Relaxed point defects in CoPAs (Pbca)

Each is one defect in a periodic cell, named by the atoms that it adds and removes. Nearby atoms may have rearranged, and its site needn't be the most stable one. Unless it was free, the lattice is the bulk crystal's, which may come from another functional.

One As vacancy (As31Co32P32, charge +2, atomic moments summing to 0.9 μB), relaxed in r2SCAN:
95
Lattice="0 -11.3963 0 0 -5.6982 10.403 -11.3609 -5.6982 0" pbc="T T T"
P -9.313 -15.572 0.758
P -4.882 -12.755 0.764
P -10.55 -12.742 0.769
P -9.313 -9.899 0.775
P -3.627 -9.914 0.772
P -4.891 -7.06 0.766
P -10.582 -7.041 0.788
P -3.641 -4.207 0.77
Co -11.341 -16.345 1.073
Co -8.539 -13.567 1.113
Co -11.327 -10.727 1.121
Co -5.641 -10.73 1.122
Co -8.56 -7.87 1.126
Co -2.873 -7.88 1.116
Co -5.665 -5.031 1.116
Co -2.874 -2.183 1.119
As -6.361 -14.226 1.809
As -7.829 -11.375 1.822
As -2.129 -11.379 1.817
As -6.37 -8.535 1.815
As -0.684 -8.519 1.785
As -2.164 -5.683 1.82
As -0.701 -2.838 1.809
As -7.884 -5.676 1.852
As -3.537 -8.526 3.343
As -9.181 -14.263 3.357
As -3.531 -14.23 3.373
As -10.673 -11.384 3.373
As -4.996 -11.382 3.366
As -9.209 -8.513 3.36
As -5.014 -5.706 3.359
Co -0.06 -2.261 4.035
Co -8.403 -16.415 4.136
Co -5.715 -13.579 4.07
Co -8.492 -10.73 4.07
Co -2.783 -10.734 4.075
Co -5.707 -7.895 4.068
Co -0.027 -7.924 4.056
Co -2.821 -5.04 4.072
P -6.447 -15.594 4.442
P -7.734 -12.753 4.416
P -2.041 -12.779 4.44
P -6.477 -9.914 4.424
P -7.707 -7.078 4.433
P -2.063 -7.059 4.41
P -0.81 -4.237 4.441
P -1.008 -9.72 4.571
P -10.565 -18.57 5.883
P -3.634 -15.751 5.977
P -9.277 -15.745 6.018
P -10.554 -12.897 5.967
P -4.884 -12.891 5.973
P -3.644 -10.064 5.999
P -9.312 -10.039 5.969
P -4.884 -7.201 5.966
Co -8.53 -17.762 6.313
Co -11.316 -14.939 6.323
Co -5.647 -14.918 6.328
Co -8.547 -12.072 6.315
Co -2.865 -12.072 6.322
Co -11.325 -9.233 6.337
Co -5.65 -9.224 6.319
Co -2.862 -6.386 6.317
As -6.346 -17.121 7.03
As -2.151 -14.272 7.02
As -7.824 -14.249 7.042
As -6.362 -11.413 7.024
As -0.666 -11.443 7.021
As -7.834 -8.565 7.019
As -2.17 -8.562 7.034
As -0.673 -5.73 7.013
As -10.662 -19.946 8.56
As -9.195 -17.111 8.573
As -3.518 -17.109 8.575
As -10.665 -14.268 8.582
As -4.991 -14.258 8.57
As -9.188 -11.414 8.564
As -3.52 -11.419 8.58
As -4.994 -8.562 8.573
Co -8.48 -20.608 9.268
Co -5.703 -17.762 9.272
Co -8.486 -14.91 9.283
Co -2.804 -14.917 9.272
Co -5.704 -12.065 9.274
Co -0.025 -12.07 9.274
Co -2.802 -9.22 9.275
Co -0.018 -6.362 9.273
P -7.715 -18.581 9.62
P -6.471 -15.739 9.628
P -0.783 -15.73 9.586
P -7.722 -12.883 9.635
P -2.04 -12.893 9.625
P -0.792 -10.051 9.618
P -6.471 -10.04 9.619
P -2.04 -7.182 9.636

One As vacancy (As31Co32P32, charge -2, atomic moments summing to 2.7 μB), loosely relaxed in r2SCAN:
95
Lattice="0 -11.3963 0 0 -5.6982 10.403 -11.3609 -5.6982 0" pbc="T T T"
P -9.319 -15.595 0.791
P -10.561 -12.752 0.769
P -4.884 -12.755 0.771
P -9.32 -9.894 0.775
P -3.615 -9.922 0.779
P -4.89 -7.056 0.771
P -3.636 -4.206 0.767
P -10.588 -6.987 0.856
Co -11.352 -16.35 1.086
Co -8.543 -13.567 1.122
Co -11.328 -10.733 1.115
Co -5.647 -10.731 1.125
Co -8.555 -7.874 1.128
Co -2.871 -7.88 1.118
Co -5.655 -5.031 1.123
Co -2.872 -2.185 1.12
As -6.364 -14.227 1.826
As -7.842 -11.375 1.826
As -2.105 -11.388 1.836
As -6.368 -8.53 1.821
As -0.682 -8.53 1.809
As -7.874 -5.679 1.846
As -2.156 -5.679 1.821
As -0.683 -2.833 1.803
As -9.226 -14.282 3.361
As -3.518 -14.223 3.378
As -10.676 -11.386 3.374
As -4.997 -11.376 3.372
As -9.217 -8.493 3.364
As -3.524 -8.534 3.367
As -4.989 -5.682 3.367
Co -0.065 -2.263 4.029
Co -8.409 -16.415 4.118
Co -5.702 -13.572 4.073
Co -8.491 -10.729 4.074
Co -2.806 -10.724 4.078
Co -5.707 -7.883 4.073
Co -0.038 -7.892 4.067
Co -2.805 -5.041 4.071
P -6.438 -15.597 4.442
P -7.745 -12.77 4.411
P -2.019 -12.751 4.411
P -6.479 -9.907 4.426
P -0.833 -9.877 4.442
P -7.713 -7.053 4.43
P -2.049 -7.067 4.421
P -0.797 -4.224 4.435
P -10.582 -18.552 5.845
P -9.297 -15.747 5.978
P -3.62 -15.74 5.969
P -10.566 -12.895 5.963
P -4.877 -12.882 5.968
P -9.318 -10.042 5.972
P -3.629 -10.044 5.972
P -4.887 -7.192 5.97
Co -8.552 -17.771 6.325
Co -11.321 -14.924 6.315
Co -5.625 -14.904 6.335
Co -8.551 -12.076 6.319
Co -2.86 -12.066 6.318
Co -11.327 -9.235 6.337
Co -5.649 -9.22 6.325
Co -2.866 -6.378 6.32
As -6.361 -17.11 7.026
As -7.83 -14.265 7.029
As -2.143 -14.265 7.019
As -6.366 -11.417 7.021
As -0.663 -11.431 7.006
As -7.845 -8.565 7.027
As -2.151 -8.57 7.023
As -0.677 -5.726 7.021
As -10.677 -19.964 8.557
As -9.21 -17.117 8.566
As -3.521 -17.115 8.572
As -10.681 -14.258 8.578
As -4.994 -14.262 8.582
As -9.211 -11.411 8.582
As -3.518 -11.42 8.57
As -4.997 -8.57 8.575
Co -8.488 -20.61 9.28
Co -5.709 -17.762 9.274
Co -8.495 -14.915 9.277
Co -2.809 -14.918 9.272
Co -5.714 -12.065 9.274
Co -0.03 -12.073 9.266
Co -2.807 -9.225 9.272
Co -0.038 -6.374 9.252
P -7.729 -18.585 9.625
P -6.475 -15.735 9.632
P -0.784 -15.739 9.609
P -7.737 -12.883 9.637
P -2.041 -12.896 9.625
P -6.478 -10.04 9.632
P -0.788 -10.044 9.619
P -2.04 -7.19 9.628

One As vacancy (As31Co32P32, charge -4, atomic moments summing to 0.9 μB), relaxed in r2SCAN:
95
Lattice="0 -11.3963 0 0 -5.6982 10.403 -11.3609 -5.6982 0" pbc="T T T"
P -9.338 -15.589 0.807
P -10.571 -12.744 0.773
P -4.884 -12.75 0.775
P -9.327 -9.883 0.778
P -3.607 -9.923 0.783
P -4.888 -7.055 0.773
P -3.632 -4.199 0.765
P -10.588 -6.953 0.865
Co -8.548 -13.557 1.128
Co -11.329 -10.723 1.119
Co -5.65 -10.726 1.127
Co 0 -10.631 1.056
Co -8.557 -7.864 1.13
Co -2.868 -7.876 1.118
Co -5.655 -5.028 1.124
Co -2.877 -2.181 1.128
As -6.366 -14.22 1.829
As -7.847 -11.366 1.83
As -2.079 -11.384 1.838
As -6.371 -8.526 1.823
As -0.679 -8.534 1.825
As -7.871 -5.67 1.845
As -2.154 -5.673 1.826
As -0.678 -2.803 1.83
As -9.233 -14.273 3.371
As -3.511 -14.218 3.382
As -10.686 -11.395 3.38
As -4.983 -11.379 3.373
As -9.249 -8.488 3.371
As -3.508 -8.548 3.38
As -4.986 -5.684 3.364
Co -8.412 -16.415 4.116
Co -5.706 -13.576 4.072
Co -8.494 -10.726 4.074
Co -2.805 -10.72 4.082
Co -5.709 -7.883 4.071
Co -0.038 -7.887 4.075
Co -2.807 -5.053 4.072
Co -0.091 -2.311 4.052
P -6.436 -15.6 4.44
P -7.747 -12.768 4.412
P -1.997 -12.739 4.397
P -0.692 -10 4.355
P -6.477 -9.911 4.422
P -7.722 -7.057 4.428
P -2.043 -7.082 4.429
P -0.8 -4.237 4.449
P -10.6 -18.55 5.821
P -9.305 -15.741 5.974
P -3.616 -15.74 5.966
P -10.57 -12.901 5.961
P -4.876 -12.882 5.963
P -9.323 -10.043 5.974
P -3.615 -10.039 5.951
P -4.888 -7.194 5.969
Co -8.557 -17.769 6.322
Co -11.316 -14.917 6.314
Co -5.627 -14.908 6.337
Co -8.549 -12.074 6.321
Co -2.861 -12.068 6.321
Co -5.649 -9.219 6.323
Co -2.872 -6.38 6.325
Co -11.327 -9.25 6.354
As -6.364 -17.113 7.026
As -7.835 -14.265 7.029
As -2.142 -14.26 7.016
As -6.364 -11.418 7.021
As -0.666 -11.425 6.992
As -7.851 -8.566 7.027
As -2.138 -8.577 7.011
As -0.682 -5.732 7.024
As -10.684 -19.965 8.553
As -9.215 -17.118 8.565
As -3.518 -17.116 8.572
As -10.686 -14.263 8.576
As -4.995 -14.261 8.584
As -9.219 -11.406 8.585
As -3.515 -11.42 8.565
As -4.995 -8.572 8.573
Co -0.044 -6.377 9.244
Co -8.491 -20.608 9.283
Co -5.713 -17.762 9.271
Co -8.495 -14.915 9.278
Co -2.815 -14.914 9.268
Co -5.718 -12.063 9.276
Co -0.032 -12.07 9.263
Co -2.808 -9.227 9.265
P -7.734 -18.585 9.629
P -6.475 -15.734 9.634
P -0.79 -15.736 9.608
P -7.744 -12.879 9.637
P -2.042 -12.896 9.625
P -6.481 -10.037 9.634
P -0.787 -10.037 9.625
P -2.04 -7.192 9.635

One P vacancy (As32Co32P31, charge +1, atomic moments summing to 1.9 μB), relaxed in r2SCAN:
95
Lattice="0 -11.3963 0 0 -5.6982 10.403 -11.3609 -5.6982 0" pbc="T T T"
P -10.563 -7.068 0.744
P -9.31 -15.611 0.774
P -10.571 -12.76 0.773
P -4.885 -12.759 0.771
P -9.309 -9.91 0.775
P -3.639 -9.91 0.774
P -4.886 -7.059 0.772
P -3.632 -4.217 0.772
Co -11.327 -16.446 1.107
Co -8.553 -13.579 1.13
Co -11.323 -10.732 1.125
Co -5.652 -10.734 1.123
Co -8.548 -7.882 1.125
Co -2.871 -7.886 1.121
Co -5.65 -5.036 1.123
Co -2.867 -2.189 1.118
As -6.365 -14.234 1.821
As -7.841 -11.386 1.829
As -2.158 -11.391 1.821
As -0.692 -8.567 1.807
As -6.361 -8.539 1.827
As -7.837 -5.686 1.829
As -2.151 -5.691 1.82
As -0.676 -2.839 1.814
As -10.679 -17.085 3.371
As -9.211 -14.229 3.404
As -3.524 -14.24 3.364
As -10.683 -11.402 3.399
As -5 -11.393 3.371
As -9.204 -8.535 3.373
As -3.518 -8.536 3.377
As -4.998 -5.688 3.373
Co -0.048 -7.888 4.023
Co -8.494 -16.429 4.076
Co -5.709 -13.589 4.065
Co -0.03 -13.588 4.072
Co -8.487 -10.731 4.085
Co -2.818 -10.741 4.07
Co -5.707 -7.878 4.08
Co -2.811 -5.033 4.074
P -6.479 -15.613 4.423
P -7.714 -12.752 4.426
P -2.049 -12.762 4.414
P -6.471 -9.903 4.421
P -0.803 -9.917 4.426
P -7.73 -7.054 4.432
P -2.026 -7.051 4.415
P -0.799 -4.214 4.41
P -10.566 -18.593 5.966
P -9.328 -15.687 5.954
P -3.643 -15.742 5.958
P -4.884 -12.909 5.952
P -9.291 -10.028 5.965
P -3.637 -10.04 5.962
P -4.88 -7.186 5.976
Co -8.559 -17.749 6.327
Co -5.652 -14.922 6.321
Co -2.882 -12.076 6.317
Co -8.434 -12.004 6.338
Co -11.332 -9.251 6.326
Co -5.651 -9.211 6.324
Co -0.003 -9.25 6.348
Co -2.84 -6.366 6.327
As -6.367 -17.107 7.024
As -2.181 -14.267 7.028
As -7.834 -14.239 7.025
As -6.313 -11.402 7.039
As -0.701 -11.448 7.01
As -2.162 -8.578 7.032
As -7.835 -8.542 7.031
As -0.771 -5.594 7.134
As -10.665 -19.951 8.577
As -9.202 -17.097 8.571
As -3.519 -17.115 8.583
As -10.663 -14.267 8.55
As -5.004 -14.265 8.58
As -9.173 -11.408 8.556
As -3.526 -11.413 8.579
As -4.999 -8.565 8.58
Co -0.024 -6.372 9.226
Co -8.49 -20.609 9.282
Co -5.713 -17.766 9.276
Co -8.485 -14.915 9.285
Co -2.816 -14.912 9.277
Co -5.717 -12.068 9.278
Co -0.034 -12.06 9.269
Co -2.808 -9.224 9.276
P -7.731 -18.582 9.638
P -6.477 -15.741 9.631
P -0.792 -15.722 9.627
P -7.726 -12.892 9.636
P -2.049 -12.887 9.631
P -6.476 -10.035 9.64
P -0.782 -10.028 9.628
P -2.042 -7.204 9.628

One P vacancy (As32Co32P31, charge +3), relaxed in r2SCAN:
95
Lattice="0 -11.3963 0 0 -5.6982 10.403 -11.3609 -5.6982 0" pbc="T T T"
P -10.557 -7.066 0.745
P -9.3 -15.616 0.761
P -10.55 -12.756 0.766
P -4.885 -12.76 0.771
P -9.306 -9.912 0.774
P -3.642 -9.911 0.78
P -4.881 -7.059 0.771
P -3.637 -4.213 0.776
Co -11.328 -16.436 1.11
Co -8.545 -13.585 1.126
Co -11.32 -10.734 1.134
Co -5.652 -10.736 1.123
Co -8.549 -7.885 1.119
Co -2.868 -7.886 1.13
Co -5.649 -5.04 1.123
Co -2.867 -2.187 1.121
As -6.36 -14.241 1.82
As -7.837 -11.394 1.825
As -2.168 -11.393 1.827
As -0.668 -8.556 1.79
As -6.355 -8.545 1.826
As -7.833 -5.694 1.825
As -2.16 -5.687 1.831
As -0.68 -2.839 1.809
As -10.682 -17.097 3.383
As -9.212 -14.234 3.381
As -3.53 -14.245 3.363
As -10.714 -11.413 3.382
As -5.01 -11.397 3.366
As -9.2 -8.541 3.367
As -3.511 -8.534 3.377
As -5.001 -5.692 3.374
Co -0.048 -7.899 4.008
Co -8.497 -16.429 4.067
Co -5.707 -13.592 4.062
Co -0.029 -13.593 4.063
Co -8.49 -10.748 4.087
Co -2.817 -10.743 4.075
Co -5.708 -7.88 4.089
Co -2.814 -5.036 4.078
P -6.479 -15.614 4.422
P -7.714 -12.766 4.422
P -2.052 -12.767 4.406
P -6.479 -9.897 4.424
P -0.819 -9.941 4.433
P -7.728 -7.047 4.43
P -2.015 -7.049 4.429
P -0.814 -4.211 4.41
P -9.332 -15.667 5.935
P -4.873 -12.91 5.946
P -10.561 -18.588 5.954
P -3.648 -15.746 5.954
P -9.288 -10.028 5.967
P -3.647 -10.032 5.963
P -4.877 -7.183 5.982
Co -8.56 -17.736 6.325
Co -5.65 -14.918 6.318
Co -2.869 -12.064 6.315
Co -8.416 -11.998 6.332
Co -11.331 -9.248 6.321
Co -5.659 -9.208 6.324
Co -0.007 -9.245 6.341
Co -2.828 -6.36 6.342
As -6.364 -17.099 7.027
As -2.192 -14.26 7.034
As -7.836 -14.226 7.022
As -6.302 -11.401 7.048
As -0.693 -11.445 7.032
As -7.836 -8.532 7.028
As -2.168 -8.593 7.055
As -0.788 -5.544 7.152
As -10.658 -19.941 8.575
As -9.197 -17.098 8.568
As -3.525 -17.117 8.594
As -10.668 -14.296 8.557
As -5.004 -14.267 8.582
As -9.166 -11.407 8.551
As -3.523 -11.406 8.582
As -5.003 -8.563 8.581
Co -0.027 -6.371 9.211
Co -8.488 -20.61 9.275
Co -5.715 -17.766 9.276
Co -8.49 -14.918 9.281
Co -2.815 -14.911 9.287
Co -5.714 -12.07 9.279
Co -0.034 -12.061 9.276
Co -2.812 -9.222 9.281
P -7.727 -18.584 9.633
P -6.479 -15.743 9.632
P -0.793 -15.716 9.621
P -7.722 -12.894 9.634
P -2.051 -12.886 9.638
P -6.476 -10.039 9.639
P -0.795 -10.032 9.643
P -2.047 -7.201 9.636

One P vacancy (As32Co32P31, charge -1, atomic moments summing to 1.9 μB), relaxed in r2SCAN:
95
Lattice="0 -11.3963 0 0 -5.6982 10.403 -11.3609 -5.6982 0" pbc="T T T"
P -9.32 -15.601 0.776
P -10.578 -12.761 0.778
P -4.882 -12.758 0.768
P -9.316 -9.908 0.781
P -3.635 -9.912 0.761
P -10.566 -7.065 0.764
P -4.891 -7.057 0.771
P -3.631 -4.212 0.773
Co -11.326 -16.44 1.118
Co -8.556 -13.574 1.137
Co -11.329 -10.73 1.134
Co -5.651 -10.733 1.124
Co -8.547 -7.883 1.134
Co -2.879 -7.886 1.113
Co -5.652 -5.03 1.126
Co -2.867 -2.184 1.115
As -6.368 -14.225 1.827
As -7.845 -11.381 1.837
As -2.156 -11.385 1.816
As -0.7 -8.561 1.799
As -6.364 -8.536 1.828
As -7.844 -5.678 1.832
As -2.153 -5.69 1.823
As -0.68 -2.832 1.829
As -10.682 -17.073 3.375
As -9.225 -14.215 3.425
As -3.52 -14.235 3.366
As -10.693 -11.394 3.407
As -5.002 -11.383 3.375
As -9.212 -8.53 3.381
As -3.524 -8.529 3.368
As -4.998 -5.682 3.377
Co -0.06 -7.882 4.048
Co -8.49 -16.416 4.077
Co -5.708 -13.58 4.073
Co -0.034 -13.568 4.069
Co -8.499 -10.731 4.09
Co -2.822 -10.729 4.069
Co -5.719 -7.88 4.074
Co -2.812 -5.029 4.07
P -6.474 -15.604 4.431
P -2.053 -12.754 4.423
P -7.725 -12.749 4.444
P -6.482 -9.902 4.426
P -0.81 -9.905 4.426
P -2.042 -7.053 4.426
P -7.737 -7.047 4.437
P -0.797 -4.205 4.444
P -10.573 -18.574 5.971
P -9.334 -15.675 5.955
P -3.629 -15.746 5.974
P -4.883 -12.899 5.966
P -9.319 -10.022 5.973
P -3.637 -10.032 5.97
P -4.891 -7.186 5.972
Co -8.563 -17.733 6.329
Co -5.647 -14.914 6.327
Co -2.883 -12.07 6.319
Co -11.322 -9.202 6.322
Co -5.661 -9.21 6.328
Co 0.001 -9.22 6.335
Co -2.875 -6.375 6.309
Co -8.482 -12.01 6.352
As -0.495 -5.867 6.901
As -6.368 -17.106 7.027
As -2.14 -14.28 7.019
As -7.84 -14.239 7.033
As -6.339 -11.405 7.037
As -0.703 -11.432 7.014
As -2.157 -8.553 7.026
As -7.847 -8.541 7.03
As -3.492 -17.12 8.547
As -10.68 -19.971 8.571
As -9.212 -17.104 8.578
As -10.671 -14.266 8.564
As -4.994 -14.27 8.579
As -9.185 -11.416 8.576
As -3.523 -11.415 8.578
As -4.996 -8.564 8.579
Co -8.492 -20.609 9.285
Co -5.707 -17.765 9.276
Co -8.49 -14.92 9.291
Co -2.807 -14.926 9.264
Co -5.717 -12.068 9.278
Co -0.039 -12.068 9.277
Co -2.809 -9.221 9.278
Co -0.007 -6.392 9.269
P -7.734 -18.581 9.64
P -0.788 -15.779 9.572
P -6.475 -15.741 9.629
P -7.724 -12.897 9.642
P -2.049 -12.901 9.622
P -6.478 -10.033 9.64
P -0.781 -10.035 9.631
P -2.027 -7.199 9.618

One P vacancy (As32Co32P31, charge -3, atomic moments summing to 1.9 μB), relaxed in r2SCAN:
95
Lattice="0 -11.3963 0 0 -5.6982 10.403 -11.3609 -5.6982 0" pbc="T T T"
P -9.318 -15.597 0.777
P -10.57 -12.757 0.773
P -4.883 -12.752 0.769
P -9.316 -9.901 0.78
P -3.629 -9.907 0.763
P -10.57 -7.058 0.76
P -4.887 -7.056 0.772
P -3.627 -4.208 0.776
Co -11.328 -16.431 1.118
Co -8.549 -13.571 1.135
Co -11.326 -10.725 1.135
Co -5.648 -10.727 1.122
Co -8.549 -7.875 1.131
Co -2.874 -7.881 1.107
Co -5.649 -5.026 1.132
Co -2.867 -2.177 1.12
As -6.367 -14.221 1.832
As -7.846 -11.376 1.839
As -2.15 -11.375 1.826
As -6.365 -8.528 1.826
As -0.689 -8.538 1.792
As -7.846 -5.673 1.835
As -2.15 -5.683 1.825
As -0.676 -2.827 1.83
As -10.7 -17.051 3.386
As -9.245 -14.215 3.418
As -3.522 -14.224 3.376
As -10.689 -11.401 3.424
As -5.001 -11.375 3.379
As -9.213 -8.528 3.378
As -3.525 -8.528 3.367
As -5.001 -5.675 3.378
Co -0.084 -7.869 3.943
Co -8.499 -16.419 4.079
Co -5.716 -13.573 4.081
Co -0.033 -13.563 4.067
Co -8.498 -10.722 4.084
Co -2.817 -10.725 4.073
Co -5.717 -7.873 4.067
Co -2.814 -5.021 4.07
P -6.485 -15.598 4.434
P -2.043 -12.745 4.425
P -6.476 -9.9 4.433
P -2.034 -7.052 4.404
P -7.739 -7.049 4.435
P -0.792 -4.208 4.446
P -7.742 -12.751 4.454
P -0.784 -9.855 4.472
P -10.569 -18.586 5.971
P -3.633 -15.754 5.976
P -9.363 -15.706 5.971
P -4.885 -12.885 5.981
P -9.326 -10.039 5.979
P -3.633 -10.045 5.974
P -4.886 -7.183 5.963
Co -8.558 -17.756 6.331
Co -5.656 -14.913 6.328
Co -2.866 -12.08 6.324
Co -8.48 -12.006 6.342
Co -11.322 -9.206 6.322
Co -5.637 -9.201 6.325
Co -2.868 -6.388 6.304
Co -0.025 -9.331 6.41
As -0.508 -5.918 6.882
As -6.368 -17.11 7.023
As -2.139 -14.294 7.02
As -7.88 -14.243 7.014
As -6.341 -11.388 7.041
As -0.69 -11.443 7.04
As -7.839 -8.561 7.023
As -2.148 -8.576 7.03
As -3.493 -17.121 8.546
As -10.67 -14.256 8.538
As -10.679 -19.976 8.57
As -9.206 -17.108 8.578
As -4.997 -14.265 8.573
As -9.209 -11.422 8.559
As -3.514 -11.418 8.575
As -4.994 -8.565 8.575
Co -8.488 -20.614 9.28
Co -5.707 -17.763 9.274
Co -8.489 -14.916 9.292
Co -2.807 -14.923 9.263
Co -5.7 -12.065 9.285
Co -0.029 -12.068 9.281
Co -2.809 -9.222 9.283
Co -0.019 -6.391 9.273
P -7.732 -18.586 9.636
P -0.788 -15.779 9.579
P -6.473 -15.737 9.626
P -7.729 -12.886 9.63
P -2.041 -12.896 9.621
P -6.473 -10.04 9.632
P -0.77 -10.029 9.63
P -2.032 -7.199 9.614

One P vacancy (As32Co32P31, charge +2, atomic moments summing to 1.1 μB), relaxed in r2SCAN:
95
Lattice="0 -11.3963 0 0 -5.6982 10.403 -11.3609 -5.6982 0" pbc="T T T"
P -10.559 -7.065 0.749
P -9.3 -15.61 0.769
P -10.559 -12.755 0.769
P -4.884 -12.757 0.771
P -9.305 -9.907 0.774
P -3.638 -9.91 0.778
P -4.882 -7.058 0.772
P -3.632 -4.215 0.776
Co -11.325 -16.436 1.108
Co -8.546 -13.578 1.127
Co -11.321 -10.73 1.124
Co -5.65 -10.733 1.123
Co -8.547 -7.88 1.122
Co -2.869 -7.887 1.129
Co -5.647 -5.037 1.122
Co -2.866 -2.187 1.122
As -6.361 -14.236 1.82
As -7.836 -11.385 1.825
As -2.16 -11.392 1.824
As -0.673 -8.571 1.788
As -6.357 -8.541 1.829
As -7.832 -5.69 1.826
As -2.153 -5.687 1.825
As -0.676 -2.839 1.809
As -10.674 -17.096 3.373
As -9.207 -14.231 3.384
As -3.529 -14.244 3.365
As -10.691 -11.409 3.399
As -5.003 -11.396 3.37
As -9.202 -8.539 3.369
As -3.52 -8.545 3.383
As -5 -5.692 3.375
Co -0.049 -7.899 3.996
Co -8.496 -16.429 4.071
Co -5.711 -13.592 4.063
Co -0.031 -13.594 4.068
Co -8.49 -10.736 4.083
Co -2.82 -10.748 4.075
Co -5.707 -7.881 4.082
Co -2.812 -5.037 4.077
P -6.48 -15.614 4.421
P -7.715 -12.754 4.424
P -2.05 -12.769 4.41
P -6.474 -9.905 4.419
P -0.804 -9.941 4.434
P -7.729 -7.055 4.427
P -2.023 -7.052 4.416
P -0.804 -4.216 4.411
P -9.323 -15.681 5.949
P -10.563 -18.595 5.956
P -3.649 -15.746 5.955
P -4.886 -12.914 5.953
P -9.292 -10.028 5.964
P -3.645 -10.044 5.962
P -4.876 -7.189 5.977
Co -8.559 -17.745 6.323
Co -5.656 -14.925 6.319
Co -2.883 -12.078 6.315
Co -8.428 -12 6.335
Co -11.334 -9.252 6.328
Co -5.655 -9.213 6.322
Co -2.826 -6.367 6.336
Co -0.014 -9.276 6.36
As -6.363 -17.108 7.024
As -2.193 -14.268 7.031
As -7.83 -14.234 7.024
As -0.715 -11.472 7.011
As -6.311 -11.403 7.042
As -2.17 -8.595 7.047
As -7.835 -8.539 7.028
As -0.792 -5.556 7.161
As -10.663 -19.938 8.58
As -9.2 -17.09 8.568
As -3.521 -17.114 8.594
As -10.663 -14.253 8.552
As -5.006 -14.264 8.58
As -9.169 -11.401 8.552
As -3.527 -11.408 8.581
As -5.003 -8.561 8.579
Co -0.027 -6.357 9.234
Co -8.487 -20.604 9.278
Co -5.714 -17.764 9.276
Co -8.485 -14.91 9.282
Co -2.816 -14.907 9.283
Co -5.715 -12.067 9.279
Co -0.036 -12.053 9.27
Co -2.809 -9.219 9.279
P -7.729 -18.577 9.633
P -6.478 -15.739 9.632
P -0.793 -15.709 9.627
P -7.724 -12.889 9.634
P -2.054 -12.882 9.637
P -6.475 -10.035 9.64
P -0.783 -10.018 9.628
P -2.043 -7.199 9.637

One P vacancy (As32Co32P31, charge -4, atomic moments summing to 1 μB), relaxed in r2SCAN:
95
Lattice="0 -11.3963 0 0 -5.6982 10.403 -11.3609 -5.6982 0" pbc="T T T"
P -9.318 -15.589 0.776
P -10.568 -12.752 0.777
P -4.885 -12.753 0.767
P -9.317 -9.899 0.781
P -3.626 -9.905 0.761
P -10.567 -7.057 0.761
P -4.888 -7.056 0.772
P -3.626 -4.207 0.776
Co -11.326 -16.427 1.117
Co -8.549 -13.565 1.133
Co -11.325 -10.722 1.136
Co -5.648 -10.727 1.122
Co -8.548 -7.874 1.132
Co -2.875 -7.88 1.11
Co -5.648 -5.026 1.132
Co -2.869 -2.176 1.119
As -6.371 -14.219 1.831
As -7.849 -11.375 1.841
As -2.147 -11.373 1.822
As -6.365 -8.527 1.827
As -0.689 -8.53 1.795
As -7.848 -5.669 1.835
As -2.149 -5.68 1.827
As -0.675 -2.825 1.83
As -10.7 -17.052 3.381
As -9.253 -14.22 3.436
As -3.521 -14.225 3.376
As -10.69 -11.409 3.432
As -5.001 -11.374 3.377
As -9.215 -8.527 3.381
As -3.523 -8.524 3.367
As -5 -5.675 3.38
Co -0.09 -7.884 3.938
Co -8.495 -16.422 4.071
Co -5.718 -13.573 4.078
Co -0.032 -13.558 4.065
Co -8.498 -10.719 4.084
Co -2.816 -10.726 4.066
Co -5.718 -7.874 4.067
Co -2.812 -5.022 4.071
P -6.486 -15.599 4.433
P -2.043 -12.745 4.424
P -6.473 -9.901 4.434
P -7.742 -7.05 4.44
P -2.023 -7.056 4.409
P -7.744 -12.751 4.453
P -0.784 -9.856 4.468
P -0.788 -4.208 4.455
P -10.574 -18.587 5.973
P -3.632 -15.756 5.977
P -9.37 -15.698 5.962
P -4.888 -12.888 5.978
P -9.327 -10.04 5.983
P -3.627 -10.045 5.971
P -4.884 -7.185 5.963
Co -8.561 -17.76 6.335
Co -5.658 -14.915 6.332
Co -2.869 -12.083 6.323
Co -8.482 -12.007 6.341
Co -11.321 -9.203 6.332
Co -5.633 -9.205 6.326
Co -2.87 -6.387 6.301
Co -0.023 -9.338 6.4
As -0.494 -5.925 6.884
As -6.37 -17.112 7.022
As -2.139 -14.295 7.02
As -7.884 -14.247 7.013
As -6.342 -11.391 7.041
As -0.69 -11.441 7.045
As -7.836 -8.561 7.023
As -2.137 -8.572 7.018
As -3.493 -17.121 8.544
As -10.672 -14.256 8.528
As -10.68 -19.974 8.573
As -9.21 -17.109 8.578
As -4.998 -14.266 8.572
As -9.213 -11.42 8.562
As -3.513 -11.419 8.574
As -4.993 -8.566 8.572
Co -8.487 -20.615 9.274
Co -5.71 -17.763 9.271
Co -8.49 -14.916 9.292
Co -2.807 -14.924 9.258
Co -5.699 -12.066 9.283
Co -0.032 -12.067 9.285
Co -2.809 -9.223 9.279
Co -0.019 -6.39 9.285
P -7.736 -18.586 9.636
P -0.788 -15.781 9.573
P -6.474 -15.737 9.626
P -7.73 -12.886 9.631
P -2.042 -12.897 9.624
P -6.472 -10.039 9.632
P -0.769 -10.026 9.632
P -2.03 -7.199 9.611
